Relaxed structures from a DFT study of Cu substituting for Co at the coincidence interface of Si-terminated CoSi2(111) with Ta-terminated WC-type TaN(0001)

They can include metastable forms and reference structures, such as a clean host or a free molecule. Learned potentials proposed many of the starting structures, and made any amorphous part.

A periodic cell (Co34CuN36Si70Ta48), relaxed in r2SCAN with the first 45 atoms held:
189
Lattice="9.3964 3.255 0 -7.5171 6.51 0 -0.1639 0.9145 26.5371" pbc="T T T"
Si 1.687 0.742 0.128
Si -0.131 4.011 0.103
Si 3.576 4.045 0.129
Si 7.318 3.988 0.099
Si -3.946 4.058 0.101
Si -2.024 7.272 0.135
Si 1.707 7.274 0.096
N 1.868 2.199 21.622
N -0.972 2.737 21.575
N 6.531 3.838 21.599
N 3.727 4.382 21.619
N 0.939 4.903 21.608
N -1.88 5.462 21.583
N -4.708 6.033 21.604
N 5.61 6.568 21.572
N -2.832 8.194 21.626
N 2.803 7.103 21.67
N -0.011 7.632 21.677
N 1.852 9.805 21.669
Ta 0.573 3.221 23.025
Ta 5.259 4.99 23.018
Ta -3.072 6.56 23.031
Ta -2.212 3.837 23.082
Ta 8.086 4.396 23.073
Ta 2.438 5.461 23.113
Ta -0.325 5.97 23.085
Ta -5.94 7.055 23.11
Ta 4.397 7.661 23.074
Ta -1.253 8.77 23.114
Ta 3.425 2.756 23.169
Ta 1.547 8.18 23.328
Si 5.187 3.729 25.204
Si 1.699 3.808 25.207
Si 3.328 7.011 25.234
Si -0.369 7.232 25.238
Si -4.138 7.261 25.209
Si 1.672 10.322 25.232
Si -2.219 3.852 25.54
Co -0.35 2.758 25.626
Co -2.204 6.015 25.647
Co 5.301 6.028 25.629
Co -5.937 5.936 25.697
Co 1.456 6.027 25.702
Co -0.284 9.345 25.703
Co 3.421 2.764 26.134
Si -0.17 1.835 1.57
Si -5.801 5.091 1.582
Si -2.032 5.1 1.577
Si 1.707 5.102 1.585
Si 5.468 5.108 1.571
Si -0.155 8.361 1.586
Si 3.598 1.842 1.79
Co -3.913 4.013 2.341
Co -0.165 4.003 2.346
Co 7.35 4.023 2.341
Co 1.718 7.268 2.348
Co 1.681 0.737 2.375
Co 3.595 4.051 2.379
Co -2.003 7.251 2.381
Si -2.04 2.928 3.148
Si -3.916 6.172 3.142
Si 3.603 6.208 3.146
Si 1.708 2.926 3.154
Si 5.487 2.936 3.15
Si -0.136 6.162 3.153
Si 1.691 9.427 3.154
Si -3.909 4.008 4.656
Si -0.152 4.002 4.665
Si 3.608 4.002 4.682
Si 7.363 4.015 4.659
Si -5.797 7.254 4.677
Si -2.021 7.262 4.683
Si 1.725 7.257 4.666
Co -2.035 2.929 5.447
Co 1.729 2.911 5.443
Co 5.498 2.924 5.436
Co -3.901 6.179 5.422
Co -0.147 6.17 5.446
Co 3.611 6.17 5.432
Co 1.715 9.427 5.442
Si -0.158 1.835 6.197
Si 3.618 1.837 6.2
Si -2.025 5.092 6.219
Si 1.734 5.084 6.199
Si 5.493 5.09 6.221
Si -0.149 8.339 6.221
Si 3.612 8.345 6.16
Si -2.046 2.931 7.739
Si 1.732 2.906 7.727
Si 5.523 2.934 7.714
Si 3.624 6.139 7.719
Si -3.877 6.189 7.698
Si -0.138 6.151 7.735
Si 1.735 9.412 7.73
Co 3.673 8.312 8.443
Co -0.185 1.837 8.514
Co 3.665 1.853 8.513
Co 1.741 5.066 8.505
Co -0.152 8.321 8.543
Co -2.03 5.094 8.553
Co 5.494 5.073 8.555
Si -5.778 7.247 9.107
Si 1.784 7.251 9.204
Si -3.881 3.973 9.315
Si -0.141 4.003 9.302
Si 3.607 4.012 9.306
Si 7.364 3.978 9.308
Si -2.011 7.25 9.277
Si 3.574 1.877 10.743
Si 3.693 8.332 10.685
Si -0.169 1.829 10.759
Si -2.02 5.011 10.783
Si 1.753 5.067 10.754
Si 5.501 5.057 10.817
Si -0.074 8.323 10.764
Co -5.785 7.268 11.321
Co 1.865 7.31 11.489
Co -0.168 4.062 11.714
Co 7.27 3.841 11.775
Co -3.776 3.92 11.808
Co 3.55 4.059 11.782
Cu -2.034 7.117 11.971
Si 0.122 6.271 12.131
Si -1.914 2.714 12.241
Si 1.72 2.793 12.236
Si 5.31 2.901 12.188
Si 3.681 6.239 12.15
Si 1.853 9.511 12.228
Si -4.191 6.109 12.298
Ta 5.317 4.941 14.14
Ta 3.434 2.802 14.318
Ta 8.126 4.357 14.343
Ta 2.443 5.465 14.302
Ta -5.95 7.12 14.261
Ta 4.38 7.655 14.334
Ta 0.537 3.315 14.405
Ta -2.225 3.895 14.411
Ta 1.537 8.116 14.357
Ta -1.234 8.697 14.384
Ta -0.395 5.979 14.469
Ta -3.114 6.594 14.484
N 1.86 2.228 15.794
N -0.987 2.749 15.845
N 6.557 3.85 15.781
N 3.739 4.397 15.751
N -4.725 6.02 15.823
N 5.599 6.563 15.79
N 2.795 7.08 15.813
N 1.865 9.794 15.792
N 0.913 4.917 15.869
N -1.925 5.474 15.927
N -0.014 7.628 15.88
N -2.828 8.213 15.863
Ta 5.298 4.93 17.22
Ta 3.424 2.764 17.257
Ta 0.605 3.293 17.278
Ta -2.224 3.834 17.285
Ta 8.121 4.38 17.259
Ta 2.486 5.469 17.259
Ta -0.332 6.011 17.316
Ta -3.164 6.564 17.306
Ta -5.977 7.098 17.252
Ta 4.353 7.638 17.258
Ta 1.548 8.181 17.282
Ta -1.272 8.733 17.283
N 1.863 2.209 18.717
N -0.965 2.746 18.721
N 6.552 3.845 18.708
N 3.736 4.386 18.706
N 0.928 4.925 18.729
N -1.9 5.467 18.739
N -4.731 6.013 18.721
N 5.606 6.551 18.706
N 2.794 7.098 18.732
N -0.013 7.645 18.749
N -2.841 8.195 18.733
N 1.858 9.804 18.729
Ta 5.297 4.925 20.148
Ta 3.424 2.758 20.184
Ta 0.61 3.292 20.164
Ta -2.215 3.838 20.162
Ta 8.117 4.373 20.172
Ta 2.489 5.471 20.184
Ta -0.322 6.011 20.192
Ta -3.152 6.559 20.173
Ta -5.976 7.095 20.183
Ta 4.358 7.646 20.173
Ta 1.547 8.181 20.232
Ta -1.272 8.723 20.191

A periodic cell (Co34CuN36Si70Ta48), relaxed in r2SCAN with the first 45 atoms held:
189
Lattice="9.3964 3.255 0 -7.5171 6.51 0 -0.1639 0.9145 26.5371" pbc="T T T"
Si 1.687 0.742 0.128
Si -0.131 4.011 0.103
Si 3.576 4.045 0.129
Si 7.318 3.988 0.099
Si -3.946 4.058 0.101
Si -2.024 7.272 0.135
Si 1.707 7.274 0.096
N 1.868 2.199 21.622
N -0.972 2.737 21.575
N 6.531 3.838 21.599
N 3.727 4.382 21.619
N 0.939 4.903 21.608
N -1.88 5.462 21.583
N -4.708 6.033 21.604
N 5.61 6.568 21.572
N -2.832 8.194 21.626
N 2.803 7.103 21.67
N -0.011 7.632 21.677
N 1.852 9.805 21.669
Ta 0.573 3.221 23.025
Ta 5.259 4.99 23.018
Ta -3.072 6.56 23.031
Ta -2.212 3.837 23.082
Ta 8.086 4.396 23.073
Ta 2.438 5.461 23.113
Ta -0.325 5.97 23.085
Ta -5.94 7.055 23.11
Ta 4.397 7.661 23.074
Ta -1.253 8.77 23.114
Ta 3.425 2.756 23.169
Ta 1.547 8.18 23.328
Si 5.187 3.729 25.204
Si 1.699 3.808 25.207
Si 3.328 7.011 25.234
Si -0.369 7.232 25.238
Si -4.138 7.261 25.209
Si 1.672 10.322 25.232
Si -2.219 3.852 25.54
Co -0.35 2.758 25.626
Co -2.204 6.015 25.647
Co 5.301 6.028 25.629
Co -5.937 5.936 25.697
Co 1.456 6.027 25.702
Co -0.284 9.345 25.703
Co 3.421 2.764 26.134
Si -0.174 1.84 1.571
Si -5.806 5.097 1.582
Si -2.037 5.106 1.578
Si 1.703 5.106 1.586
Si 5.464 5.115 1.572
Si -0.161 8.366 1.587
Si 3.592 1.848 1.79
Co -3.919 4.021 2.341
Co -0.17 4.009 2.344
Co 7.345 4.028 2.341
Co 1.712 7.273 2.348
Co 1.677 0.743 2.376
Co 3.591 4.058 2.379
Co -2.01 7.256 2.384
Si -2.048 2.936 3.148
Si 3.597 6.217 3.145
Si 1.704 2.933 3.152
Si 5.481 2.942 3.151
Si -3.922 6.179 3.151
Si -0.143 6.168 3.153
Si 1.686 9.433 3.154
Si -3.921 4.019 4.658
Si -0.164 4.013 4.663
Si 3.594 4.015 4.682
Si 7.35 4.029 4.66
Si -5.803 7.266 4.679
Si -2.033 7.275 4.686
Si 1.711 7.274 4.666
Co -2.047 2.942 5.448
Co 1.716 2.923 5.437
Co 5.482 2.938 5.438
Co -3.91 6.189 5.437
Co -0.161 6.18 5.444
Co 3.595 6.184 5.431
Co 1.704 9.448 5.443
Si 3.604 1.849 6.204
Si -0.17 1.852 6.205
Si -2.037 5.105 6.231
Si 1.718 5.096 6.201
Si 5.476 5.105 6.219
Si -0.164 8.354 6.211
Si 3.597 8.358 6.158
Si 1.722 2.919 7.717
Si 5.493 2.949 7.718
Si -2.074 2.952 7.734
Si -3.882 6.206 7.721
Si -0.158 6.184 7.732
Si 3.6 6.158 7.717
Si 1.716 9.442 7.727
Co 3.649 8.331 8.438
Co -0.205 1.879 8.531
Co 3.638 1.875 8.521
Co 1.719 5.078 8.508
Co -0.173 8.348 8.524
Co -2.033 5.114 8.575
Co 5.468 5.099 8.552
Si -5.793 7.261 9.105
Si 1.755 7.279 9.189
Si -3.898 4.004 9.313
Si -0.164 4.042 9.274
Si 3.594 4.019 9.316
Si 7.332 3.997 9.289
Si -2.036 7.282 9.333
Si 1.771 5.146 10.744
Si 3.682 8.356 10.688
Si -0.226 1.782 10.754
Si 3.592 1.836 10.768
Si -2.091 5.149 10.807
Si 5.464 5.085 10.813
Si -0.162 8.37 10.757
Co -5.831 7.279 11.318
Co 1.847 7.33 11.46
Co 7.263 3.902 11.746
Co -3.79 3.956 11.807
Co 3.527 4.073 11.79
Cu -0.155 4.145 11.868
Co -2.064 7.196 11.869
Si -1.961 2.741 12.239
Si 5.315 2.915 12.173
Si 3.663 6.267 12.16
Si 0.052 6.476 12.177
Si 1.813 9.506 12.231
Si 1.746 2.753 12.276
Si -4.161 6.177 12.256
Ta 5.316 4.935 14.14
Ta 3.451 2.792 14.319
Ta 8.126 4.358 14.336
Ta 2.448 5.457 14.31
Ta -5.947 7.123 14.255
Ta 4.386 7.665 14.33
Ta 0.547 3.307 14.43
Ta -2.227 3.887 14.424
Ta 1.547 8.112 14.359
Ta -1.212 8.681 14.363
Ta -0.389 5.973 14.474
Ta -3.095 6.581 14.464
N 1.869 2.222 15.798
N 6.556 3.847 15.77
N 3.74 4.393 15.752
N -4.719 6.022 15.816
N 5.598 6.559 15.792
N 2.803 7.077 15.813
N 1.866 9.793 15.788
N -0.987 2.744 15.852
N 0.919 4.916 15.879
N -1.92 5.47 15.928
N -0.007 7.626 15.877
N -2.82 8.203 15.853
Ta 5.301 4.926 17.219
Ta 3.429 2.76 17.256
Ta 0.607 3.291 17.284
Ta -2.222 3.832 17.289
Ta 8.122 4.377 17.257
Ta 2.49 5.467 17.262
Ta -0.33 6.01 17.318
Ta -3.161 6.563 17.301
Ta -5.973 7.096 17.25
Ta 4.356 7.637 17.256
Ta 1.551 8.18 17.282
Ta -1.269 8.73 17.277
N 1.866 2.206 18.718
N -0.964 2.744 18.722
N 6.553 3.843 18.706
N 3.739 4.384 18.707
N 0.929 4.923 18.732
N -1.898 5.466 18.739
N -4.728 6.012 18.719
N 5.607 6.55 18.706
N 2.797 7.097 18.732
N -0.012 7.644 18.748
N -2.838 8.193 18.73
N 1.86 9.803 18.727
Ta 5.299 4.924 20.148
Ta 3.426 2.757 20.184
Ta 0.611 3.291 20.166
Ta -2.214 3.837 20.163
Ta 8.118 4.372 20.172
Ta 2.49 5.47 20.185
Ta -0.322 6.01 20.193
Ta -3.151 6.559 20.172
Ta -5.975 7.094 20.183
Ta 4.359 7.645 20.173
Ta 1.548 8.18 20.232
Ta -1.271 8.722 20.19

A periodic cell (Co34CuN36Si70Ta48), relaxed in r2SCAN with the first 45 atoms held:
189
Lattice="9.3964 3.255 0 -7.5171 6.51 0 -0.1639 0.9145 26.5371" pbc="T T T"
Si 1.687 0.742 0.128
Si -0.131 4.011 0.103
Si 3.576 4.045 0.129
Si 7.318 3.988 0.099
Si -3.946 4.058 0.101
Si -2.024 7.272 0.135
Si 1.707 7.274 0.096
N 1.868 2.199 21.622
N -0.972 2.737 21.575
N 6.531 3.838 21.599
N 3.727 4.382 21.619
N 0.939 4.903 21.608
N -1.88 5.462 21.583
N -4.708 6.033 21.604
N 5.61 6.568 21.572
N -2.832 8.194 21.626
N 2.803 7.103 21.67
N -0.011 7.632 21.677
N 1.852 9.805 21.669
Ta 0.573 3.221 23.025
Ta 5.259 4.99 23.018
Ta -3.072 6.56 23.031
Ta -2.212 3.837 23.082
Ta 8.086 4.396 23.073
Ta 2.438 5.461 23.113
Ta -0.325 5.97 23.085
Ta -5.94 7.055 23.11
Ta 4.397 7.661 23.074
Ta -1.253 8.77 23.114
Ta 3.425 2.756 23.169
Ta 1.547 8.18 23.328
Si 5.187 3.729 25.204
Si 1.699 3.808 25.207
Si 3.328 7.011 25.234
Si -0.369 7.232 25.238
Si -4.138 7.261 25.209
Si 1.672 10.322 25.232
Si -2.219 3.852 25.54
Co -0.35 2.758 25.626
Co -2.204 6.015 25.647
Co 5.301 6.028 25.629
Co -5.937 5.936 25.697
Co 1.456 6.027 25.702
Co -0.284 9.345 25.703
Co 3.421 2.764 26.134
Si -0.18 1.833 1.571
Si -5.812 5.09 1.583
Si -2.042 5.099 1.578
Si 1.698 5.098 1.587
Si 5.457 5.107 1.572
Si -0.166 8.359 1.587
Si 3.584 1.838 1.79
Co -3.925 4.013 2.341
Co -0.176 4.001 2.346
Co 7.336 4.02 2.342
Co 1.705 7.263 2.347
Co 1.668 0.734 2.377
Co 3.585 4.047 2.379
Co -2.016 7.248 2.384
Si -2.055 2.927 3.147
Si -3.93 6.17 3.148
Si 3.589 6.205 3.144
Si 1.696 2.924 3.155
Si 5.472 2.931 3.155
Si -0.151 6.158 3.157
Si 1.676 9.422 3.152
Si -3.934 4.002 4.657
Si -0.179 4 4.665
Si 3.584 3.995 4.684
Si 7.337 4.009 4.66
Si -5.823 7.253 4.679
Si -2.048 7.255 4.688
Si 1.698 7.251 4.666
Co -2.062 2.922 5.445
Co 1.7 2.911 5.444
Co 5.473 2.915 5.445
Co -3.932 6.174 5.431
Co 3.583 6.163 5.428
Co 1.686 9.421 5.437
Co -0.174 6.163 5.452
Si -0.185 1.83 6.192
Si 3.586 1.831 6.203
Si -2.058 5.085 6.222
Si 1.705 5.078 6.213
Si 5.464 5.082 6.219
Si -0.179 8.332 6.229
Si 3.581 8.338 6.161
Si -2.087 2.925 7.736
Si 1.689 2.907 7.732
Si 5.479 2.918 7.727
Si -0.194 6.147 7.739
Si 3.591 6.121 7.709
Si -3.915 6.183 7.713
Si 1.692 9.417 7.718
Co 3.621 8.293 8.444
Co -0.228 1.828 8.508
Co 3.61 1.852 8.515
Co 1.699 5.066 8.53
Co -2.069 5.085 8.555
Co 5.45 5.068 8.553
Co -0.185 8.316 8.56
Si -5.819 7.239 9.103
Si 1.734 7.239 9.127
Si -3.91 3.971 9.309
Si -0.202 3.991 9.3
Si 3.572 3.995 9.319
Si 7.317 3.982 9.308
Si -2.085 7.237 9.321
Si -0.224 1.835 10.748
Si 3.691 8.333 10.676
Si 3.547 1.818 10.766
Si 1.675 5.018 10.76
Si -2.089 5.085 10.821
Si 5.436 5.068 10.815
Si -0.308 8.356 10.788
Co -5.86 7.234 11.315
Cu 1.763 7.376 11.532
Co -0.2 4.047 11.708
Co -3.857 3.938 11.796
Co 7.217 3.888 11.766
Co 3.49 4.079 11.787
Co -2.124 7.204 11.859
Si -0.095 6.265 12.04
Si -1.975 2.749 12.219
Si 1.688 2.753 12.238
Si 5.265 2.914 12.188
Si 3.631 6.246 12.209
Si -4.179 6.155 12.261
Si 1.764 9.595 12.289
Ta 5.324 4.937 14.143
Ta 3.436 2.792 14.309
Ta 2.46 5.452 14.346
Ta -5.953 7.124 14.258
Ta 4.398 7.664 14.345
Ta 0.54 3.324 14.412
Ta -2.216 3.902 14.407
Ta 8.118 4.377 14.353
Ta -0.369 5.995 14.438
Ta 1.56 8.118 14.372
Ta -1.21 8.697 14.364
Ta -3.092 6.593 14.453
N 1.864 2.227 15.793
N 6.557 3.85 15.78
N 3.745 4.39 15.761
N -4.713 6.026 15.815
N 5.608 6.562 15.792
N 2.812 7.08 15.824
N -2.818 8.208 15.848
N 1.868 9.8 15.794
N -0.981 2.755 15.851
N 0.919 4.92 15.876
N -1.91 5.482 15.912
N -0.003 7.635 15.875
Ta 5.304 4.93 17.223
Ta 3.431 2.763 17.253
Ta 0.609 3.295 17.28
Ta -2.218 3.839 17.283
Ta 8.125 4.382 17.261
Ta 2.493 5.47 17.269
Ta -0.327 6.014 17.31
Ta -3.156 6.566 17.296
Ta -5.971 7.099 17.25
Ta 4.362 7.641 17.26
Ta 1.555 8.184 17.285
Ta -1.267 8.733 17.276
N 1.867 2.209 18.717
N -0.962 2.748 18.721
N 6.555 3.845 18.707
N 3.741 4.384 18.708
N 0.93 4.926 18.73
N -1.895 5.47 18.735
N -4.725 6.015 18.719
N 5.611 6.553 18.706
N 2.799 7.1 18.735
N -0.01 7.646 18.747
N -2.837 8.195 18.729
N 1.862 9.806 18.729
Ta 5.3 4.925 20.148
Ta 3.427 2.758 20.184
Ta 0.612 3.292 20.164
Ta -2.213 3.839 20.161
Ta 8.119 4.374 20.172
Ta 2.491 5.471 20.187
Ta -0.321 6.012 20.191
Ta -3.15 6.56 20.17
Ta -5.973 7.096 20.183
Ta 4.361 7.647 20.173
Ta 1.549 8.182 20.233
Ta -1.27 8.723 20.189

A periodic cell (Co34CuN36Si70Ta48), relaxed in r2SCAN with the first 45 atoms held:
189
Lattice="9.3964 3.255 0 -7.5171 6.51 0 -0.1639 0.9145 26.5371" pbc="T T T"
Si 1.687 0.742 0.128
Si -0.131 4.011 0.103
Si 3.576 4.045 0.129
Si 7.318 3.988 0.099
Si -3.946 4.058 0.101
Si -2.024 7.272 0.135
Si 1.707 7.274 0.096
N 1.868 2.199 21.622
N -0.972 2.737 21.575
N 6.531 3.838 21.599
N 3.727 4.382 21.619
N 0.939 4.903 21.608
N -1.88 5.462 21.583
N -4.708 6.033 21.604
N 5.61 6.568 21.572
N -2.832 8.194 21.626
N 2.803 7.103 21.67
N -0.011 7.632 21.677
N 1.852 9.805 21.669
Ta 0.573 3.221 23.025
Ta 5.259 4.99 23.018
Ta -3.072 6.56 23.031
Ta -2.212 3.837 23.082
Ta 8.086 4.396 23.073
Ta 2.438 5.461 23.113
Ta -0.325 5.97 23.085
Ta -5.94 7.055 23.11
Ta 4.397 7.661 23.074
Ta -1.253 8.77 23.114
Ta 3.425 2.756 23.169
Ta 1.547 8.18 23.328
Si 5.187 3.729 25.204
Si 1.699 3.808 25.207
Si 3.328 7.011 25.234
Si -0.369 7.232 25.238
Si -4.138 7.261 25.209
Si 1.672 10.322 25.232
Si -2.219 3.852 25.54
Co -0.35 2.758 25.626
Co -2.204 6.015 25.647
Co 5.301 6.028 25.629
Co -5.937 5.936 25.697
Co 1.456 6.027 25.702
Co -0.284 9.345 25.703
Co 3.421 2.764 26.134
Si -0.173 1.85 1.57
Si -5.806 5.106 1.582
Si -2.035 5.116 1.577
Si 1.705 5.117 1.585
Si 5.465 5.124 1.571
Si -0.16 8.375 1.585
Si 3.594 1.861 1.789
Co -3.917 4.032 2.339
Co -0.168 4.022 2.344
Co 7.345 4.039 2.341
Co 1.713 7.285 2.347
Co 1.678 0.755 2.375
Co 3.593 4.069 2.378
Co -2.008 7.267 2.383
Si -2.046 2.95 3.142
Si -3.921 6.193 3.148
Si 3.598 6.229 3.143
Si 1.706 2.948 3.152
Si 5.483 2.955 3.151
Si -0.141 6.182 3.154
Si 1.687 9.446 3.152
Si 1.715 0.782 4.677
Si -3.918 4.046 4.654
Si -0.16 4.039 4.661
Si 3.598 4.043 4.68
Si 7.356 4.051 4.659
Si -2.031 7.301 4.686
Si 1.715 7.294 4.664
Co -2.044 2.969 5.437
Co 1.72 2.952 5.437
Co 5.486 2.968 5.439
Co -3.912 6.218 5.431
Co -0.158 6.207 5.448
Co 3.6 6.213 5.425
Co 1.71 9.466 5.441
Si -0.167 1.877 6.188
Si 3.606 1.879 6.201
Si -2.036 5.134 6.222
Si 1.723 5.126 6.199
Si 5.481 5.137 6.216
Si -0.162 8.382 6.211
Si 3.602 8.385 6.166
Si -2.056 2.989 7.724
Si 1.722 2.967 7.721
Si 5.5 2.992 7.719
Si -0.152 6.215 7.739
Si 3.598 6.198 7.707
Si -3.878 6.253 7.711
Si 1.719 9.474 7.727
Co -0.198 1.91 8.501
Co 3.642 1.918 8.517
Co 1.732 5.121 8.509
Co 5.474 5.15 8.547
Co -0.172 8.387 8.524
Co 3.661 8.369 8.455
Co -2.029 5.151 8.558
Si -5.795 7.318 9.104
Si 1.745 7.311 9.188
Si 7.35 4.042 9.282
Si -3.885 4.058 9.262
Si -0.148 4.071 9.315
Si 3.594 4.062 9.314
Si -2.035 7.323 9.325
Si -0.18 1.908 10.734
Si 3.624 8.443 10.675
Si 3.593 1.899 10.765
Si 1.731 5.146 10.765
Si 5.464 5.108 10.794
Si -1.963 5.215 10.791
Si -0.164 8.406 10.77
Co -5.838 7.34 11.322
Co 1.83 7.375 11.453
Co 7.261 3.966 11.695
Co 3.555 4.123 11.79
Co -0.158 4.164 11.754
Cu -3.73 4.047 11.87
Co -2.084 7.246 11.885
Si 0.026 6.424 12.115
Si 1.72 2.872 12.219
Si 5.339 2.958 12.174
Si 3.637 6.312 12.168
Si 1.787 9.563 12.225
Si -1.81 2.753 12.302
Si -4.189 6.303 12.263
Ta 5.317 4.916 14.18
Ta 3.439 2.779 14.297
Ta 2.458 5.445 14.306
Ta -5.96 7.12 14.261
Ta 1.549 8.105 14.348
Ta 0.531 3.302 14.405
Ta -2.228 3.879 14.442
Ta 8.114 4.345 14.359
Ta 4.384 7.645 14.355
Ta -1.218 8.674 14.365
Ta -0.389 5.968 14.453
Ta -3.099 6.565 14.463
N 1.864 2.219 15.789
N 6.548 3.836 15.787
N 3.742 4.379 15.752
N -4.721 6.019 15.821
N 5.599 6.55 15.816
N 2.801 7.069 15.813
N -2.822 8.193 15.847
N 1.866 9.785 15.792
N -0.985 2.736 15.857
N 0.916 4.905 15.867
N -1.916 5.467 15.927
N -0.006 7.618 15.87
Ta 5.298 4.919 17.229
Ta -5.975 7.091 17.25
Ta 3.427 2.753 17.251
Ta 0.607 3.285 17.279
Ta -2.222 3.827 17.295
Ta 8.122 4.37 17.264
Ta 2.488 5.46 17.26
Ta -0.328 6.004 17.312
Ta -3.161 6.558 17.301
Ta 4.355 7.632 17.263
Ta 1.55 8.173 17.28
Ta -1.271 8.723 17.277
N 1.865 2.203 18.716
N -0.963 2.74 18.724
N 6.552 3.837 18.71
N 3.736 4.378 18.707
N 0.929 4.919 18.729
N -1.897 5.464 18.738
N -4.729 6.009 18.72
N 5.606 6.546 18.711
N 2.795 7.092 18.733
N -0.012 7.639 18.746
N -2.84 8.189 18.729
N 1.859 9.798 18.729
Ta 3.425 2.755 20.183
Ta 0.611 3.289 20.164
Ta -2.214 3.836 20.165
Ta 8.118 4.37 20.174
Ta 5.298 4.921 20.15
Ta 2.489 5.468 20.185
Ta -0.322 6.008 20.192
Ta -3.151 6.557 20.172
Ta -5.975 7.092 20.183
Ta 4.358 7.643 20.175
Ta 1.548 8.178 20.232
Ta -1.271 8.72 20.19

A periodic cell (Co34CuN36Si70Ta48), relaxed in r2SCAN with the first 45 atoms held:
189
Lattice="9.3964 3.255 0 -7.5171 6.51 0 -0.1639 0.9145 26.5371" pbc="T T T"
Si 1.687 0.742 0.128
Si -0.131 4.011 0.103
Si 3.576 4.045 0.129
Si 7.318 3.988 0.099
Si -3.946 4.058 0.101
Si -2.024 7.272 0.135
Si 1.707 7.274 0.096
N 1.868 2.199 21.622
N -0.972 2.737 21.575
N 6.531 3.838 21.599
N 3.727 4.382 21.619
N 0.939 4.903 21.608
N -1.88 5.462 21.583
N -4.708 6.033 21.604
N 5.61 6.568 21.572
N -2.832 8.194 21.626
N 2.803 7.103 21.67
N -0.011 7.632 21.677
N 1.852 9.805 21.669
Ta 0.573 3.221 23.025
Ta 5.259 4.99 23.018
Ta -3.072 6.56 23.031
Ta -2.212 3.837 23.082
Ta 8.086 4.396 23.073
Ta 2.438 5.461 23.113
Ta -0.325 5.97 23.085
Ta -5.94 7.055 23.11
Ta 4.397 7.661 23.074
Ta -1.253 8.77 23.114
Ta 3.425 2.756 23.169
Ta 1.547 8.18 23.328
Si 5.187 3.729 25.204
Si 1.699 3.808 25.207
Si 3.328 7.011 25.234
Si -0.369 7.232 25.238
Si -4.138 7.261 25.209
Si 1.672 10.322 25.232
Si -2.219 3.852 25.54
Co -0.35 2.758 25.626
Co -2.204 6.015 25.647
Co 5.301 6.028 25.629
Co -5.937 5.936 25.697
Co 1.456 6.027 25.702
Co -0.284 9.345 25.703
Co 3.421 2.764 26.134
Si -0.172 1.835 1.572
Si -5.804 5.092 1.583
Si -2.034 5.1 1.578
Si 1.705 5.101 1.586
Si 5.465 5.109 1.573
Si -0.158 8.36 1.586
Si 3.594 1.841 1.791
Co -3.915 4.015 2.342
Co -0.167 4.002 2.346
Co 7.346 4.021 2.342
Co 1.714 7.267 2.349
Co 1.678 0.737 2.378
Co 3.592 4.05 2.38
Co -2.007 7.25 2.385
Si -2.044 2.928 3.148
Si 3.6 6.209 3.146
Si 1.707 2.926 3.157
Si 5.482 2.935 3.153
Si -3.92 6.173 3.152
Si -0.14 6.161 3.154
Si 1.688 9.426 3.155
Si -3.913 4.009 4.66
Si -0.157 4.001 4.665
Si 3.599 4.005 4.685
Si 7.355 4.01 4.662
Si -5.801 7.254 4.683
Si -2.029 7.26 4.688
Si 1.718 7.258 4.667
Co -2.038 2.925 5.445
Co 1.722 2.911 5.446
Co 5.484 2.921 5.441
Co -3.908 6.18 5.437
Co -0.153 6.167 5.447
Co 3.604 6.175 5.431
Co 1.71 9.426 5.443
Si -0.164 1.833 6.202
Si 3.608 1.836 6.219
Si -2.03 5.088 6.222
Si 1.728 5.087 6.2
Si 5.485 5.09 6.213
Si -0.162 8.338 6.214
Si 3.605 8.344 6.175
Si -2.048 2.928 7.739
Si 1.723 2.919 7.73
Si 5.493 2.921 7.725
Si -3.872 6.185 7.717
Si -0.152 6.158 7.74
Si 3.612 6.152 7.719
Si 1.714 9.408 7.727
Co -0.18 1.832 8.524
Co 3.631 1.847 8.547
Co 1.734 5.072 8.505
Co 5.48 5.076 8.534
Co -0.169 8.325 8.529
Co 3.657 8.323 8.468
Co -2.032 5.092 8.552
Si -5.79 7.244 9.078
Si 1.751 7.256 9.208
Si -3.874 3.975 9.306
Si -0.153 4.016 9.302
Si 3.602 4.014 9.307
Si 7.344 3.977 9.285
Si -2.024 7.242 9.334
Si 3.693 8.275 10.701
Si -0.236 1.859 10.751
Si 3.648 1.858 10.781
Si -2.031 5.088 10.816
Si 1.742 5.093 10.755
Si 5.482 5.069 10.795
Si -0.168 8.335 10.775
Cu -5.815 7.263 11.406
Co 1.824 7.319 11.487
Co 7.287 3.908 11.71
Co -0.161 4.053 11.696
Co -3.819 3.921 11.774
Co 3.563 4.055 11.766
Co -2.07 7.195 11.862
Si 0.011 6.301 12.07
Si -1.945 2.759 12.229
Si 5.353 2.918 12.179
Si 3.646 6.235 12.16
Si 1.734 2.885 12.252
Si -4.07 6.085 12.268
Si 1.744 9.48 12.26
Ta 5.316 4.936 14.142
Ta 3.443 2.795 14.308
Ta 8.121 4.365 14.337
Ta 2.448 5.452 14.308
Ta -5.954 7.119 14.272
Ta 4.387 7.66 14.327
Ta 0.525 3.313 14.411
Ta -2.232 3.901 14.406
Ta -0.392 5.987 14.445
Ta 1.55 8.102 14.381
Ta -1.214 8.689 14.374
Ta -3.097 6.605 14.475
N 1.863 2.228 15.789
N -0.991 2.749 15.846
N 6.557 3.851 15.778
N 3.741 4.392 15.752
N -4.72 6.023 15.816
N 5.599 6.563 15.79
N 2.806 7.074 15.818
N 1.865 9.795 15.791
N 0.912 4.915 15.866
N -1.919 5.481 15.918
N -0.007 7.628 15.879
N -2.822 8.213 15.86
Ta 5.3 4.929 17.22
Ta 3.427 2.763 17.255
Ta 0.605 3.293 17.277
Ta -2.223 3.837 17.283
Ta 8.121 4.38 17.258
Ta 2.488 5.467 17.259
Ta -0.33 6.011 17.311
Ta -3.161 6.566 17.302
Ta -5.974 7.098 17.25
Ta 4.356 7.639 17.257
Ta 1.551 8.181 17.286
Ta -1.269 8.733 17.28
N 1.864 2.209 18.716
N -0.965 2.747 18.719
N 6.553 3.845 18.707
N 3.738 4.385 18.706
N 0.928 4.924 18.728
N -1.898 5.468 18.736
N -4.729 6.014 18.719
N 5.607 6.552 18.705
N 2.797 7.097 18.732
N -0.012 7.644 18.748
N -2.839 8.196 18.731
N 1.859 9.805 18.728
Ta 5.298 4.925 20.148
Ta 3.425 2.758 20.184
Ta 0.611 3.292 20.164
Ta -2.215 3.838 20.161
Ta 8.118 4.373 20.172
Ta 2.489 5.471 20.184
Ta -0.322 6.011 20.191
Ta -3.151 6.559 20.172
Ta -5.975 7.095 20.183
Ta 4.359 7.646 20.173
Ta 1.548 8.181 20.233
Ta -1.271 8.723 20.191
